Relaxed structures: Fm-3m NbC(100) on I41/amd YSi2(001)

8 cells of NbC(100) on 5 of YSi2(001), with [010] along [2-10]; the film is strained by −1.2% and −1.2% in the plane and +0.5% along its normal. The learned potential PET-MAD placed the film on the substrate, for up to three pairs of terminations. DFT then relaxed up to 6 Å on each side of the interface, with the rest of the substrate held and the rest of the film rigid, and the same atoms of each slab alone.

The strained slab of Fm-3m NbC(100) alone (48 C and 48 Nb atoms), relaxed in r2SCAN+rVV10:
96
Lattice="3.9527 7.9054 0 -7.9054 3.9527 0 0 0 25.6" pbc="T T F"
C -0.508 1.194 7.114
C -4.46 3.17 7.114
C -1.496 4.159 7.114
C 1.469 5.147 7.114
C -5.448 6.135 7.114
C -2.484 7.123 7.114
C 0.481 8.111 7.114
C -3.472 10.088 7.114
Nb -2.484 2.183 7.306
Nb 0.481 3.171 7.306
Nb -6.437 4.159 7.306
Nb -3.472 5.147 7.306
Nb -0.508 6.136 7.306
Nb 2.457 7.124 7.306
Nb -4.46 8.112 7.306
Nb -1.496 9.1 7.306
C -2.484 2.182 9.391
C 0.48 3.171 9.39
C -6.437 4.159 9.391
C -3.472 5.147 9.391
C -0.508 6.135 9.391
C 2.457 7.123 9.391
C -4.46 8.111 9.391
C -1.496 9.1 9.391
Nb -0.508 1.194 9.453
Nb -4.46 3.17 9.453
Nb -1.496 4.159 9.453
Nb 1.469 5.147 9.453
Nb -5.449 6.135 9.453
Nb -2.484 7.123 9.453
Nb 0.48 8.112 9.453
Nb -3.472 10.088 9.453
Nb -2.484 2.183 11.629
Nb 0.48 3.171 11.629
Nb -6.437 4.159 11.629
Nb -3.473 5.147 11.629
Nb -0.508 6.135 11.629
Nb 2.457 7.123 11.629
Nb -4.46 8.112 11.629
Nb -1.496 9.1 11.629
C -0.507 1.194 11.691
C -4.46 3.17 11.691
C -1.496 4.158 11.691
C 1.469 5.147 11.691
C -5.449 6.135 11.691
C -2.484 7.123 11.691
C 0.48 8.111 11.691
C -3.472 10.087 11.691
Nb -0.507 1.194 13.936
C -2.484 2.182 13.936
Nb -4.46 3.171 13.936
C 0.481 3.171 13.936
C -6.437 4.159 13.936
Nb -1.496 4.159 13.936
C -3.472 5.147 13.936
Nb 1.469 5.147 13.936
Nb -5.448 6.135 13.936
C -0.508 6.135 13.936
Nb -2.484 7.123 13.936
C 2.457 7.123 13.936
C -4.46 8.111 13.936
Nb 0.481 8.111 13.936
C -1.496 9.1 13.936
Nb -3.472 10.088 13.936
Nb -2.484 2.183 16.137
Nb 0.48 3.171 16.137
Nb -6.437 4.159 16.137
Nb -3.472 5.147 16.137
Nb -0.508 6.136 16.137
Nb 2.457 7.124 16.137
Nb -4.46 8.112 16.137
Nb -1.496 9.1 16.137
C -0.507 1.194 16.192
C -4.459 3.171 16.192
C -1.495 4.159 16.192
C 1.47 5.147 16.192
C -5.448 6.135 16.192
C -2.483 7.123 16.192
C 0.482 8.111 16.192
C -3.471 10.088 16.192
Nb -0.505 1.198 18.269
Nb -4.457 3.174 18.269
Nb -1.493 4.162 18.269
Nb 1.472 5.151 18.269
Nb -5.446 6.139 18.269
Nb -2.481 7.127 18.269
Nb 0.483 8.115 18.269
Nb -3.469 10.091 18.269
C -2.481 2.184 18.497
C 0.484 3.172 18.497
C -6.433 4.16 18.497
C -3.469 5.148 18.497
C -0.504 6.137 18.497
C 2.46 7.125 18.497
C -4.457 8.113 18.497
C -1.492 9.101 18.497
